Relaxed crystal structures

KNiP3O9 (R3), relaxed in PBE:
{"group": "R3", "cell": {"a": 10.213, "c": 7.097}, "sites": [["K", "3a", 0, 0, 0], ["Ni", "3a", 0, 0, 0.4925], ["P", "9b", 0.1041, 0.7614, 0.3553], ["O", "9b", 0.051, 0.697, 0.5669], ["O", "9b", 0.0796, 0.8923, 0.3168], ["O", "9b", 0.1881, 0.0747, 0.6644]]}

Lu2NiMnO6 (P21/c), relaxed in PBE:
{"group": "P2_1/n", "cell": {"a": 5.169, "b": 5.555, "c": 7.462, "beta": 90.77}, "sites": [["Lu", "4e", 0.9769, 0.0769, 0.2516], ["Ni", "2b", 0.5, 0, 0], ["Mn", "2c", 0, 0.5, 0], ["O", "4e", 0.1188, 0.4574, 0.2424], ["O", "4e", 0.6974, 0.316, 0.0554], ["O", "4e", 0.6779, 0.295, 0.4379]]}

Li2NiMn3O8 (R-3m), relaxed in PBE:
{"group": "R-3m", "cell": {"a": 5.757, "c": 14.488}, "sites": [["Li", "6c", 0, 0, 0.3793], ["Ni", "3a", 0, 0, 0], ["Mn", "9d", 0.5, 0, 0.5], ["O", "6c", 0, 0, 0.2372], ["O", "18h", 0.1508, 0.8492, 0.0939]]}

NiMn2WO6 (R3), relaxed in PBE:
{"group": "R3", "cell": {"a": 5.166, "c": 14.403}, "sites": [["Mn", "3a", 0, 0, 0.357], ["Mn", "3a", 0, 0, 0.6395], ["Ni", "3a", 0, 0, 0.1475], ["W", "3a", 0, 0, 0.843], ["O", "9b", 0.3365, 0.0282, 0.2427], ["O", "9b", 0.7037, 1.0016, 0.7519]]}

MgNiMn3O8 (Cm), relaxed in PBE:
{"group": "Cm", "cell": {"a": 9.615, "b": 5.708, "c": 4.912, "beta": 98.58}, "sites": [["Mn", "2a", 0, 0, 0.5], ["Mn", "4b", 0.0025, 0.2565, -0.0032], ["Ni", "2a", 0.7108, 0, 0.5671], ["Mg", "2a", 0.2909, 0, 0.4206], ["O", "4b", 0.8839, 0.227, 0.6459], ["O", "4b", 0.1175, 0.2303, 0.3586], ["O", "2a", 0.1041, 0, 0.8571], ["O", "2a", 0.9008, 0, 0.1428], ["O", "2a", 0.6119, 0, 0.8851], ["O", "2a", 0.397, 0, 0.1075]]}

NiCr2O4 (Fd-3m), relaxed in PBE:
{"group": "Fd-3m", "origin": 2, "cell": {"a": 8.334}, "sites": [["Ni", "8a", 0.125, 0.125, 0.125], ["Cr", "16d", 0.5, 0.5, 0.5], ["O", "32e", 0.2622, 0.2622, 0.2622]]}
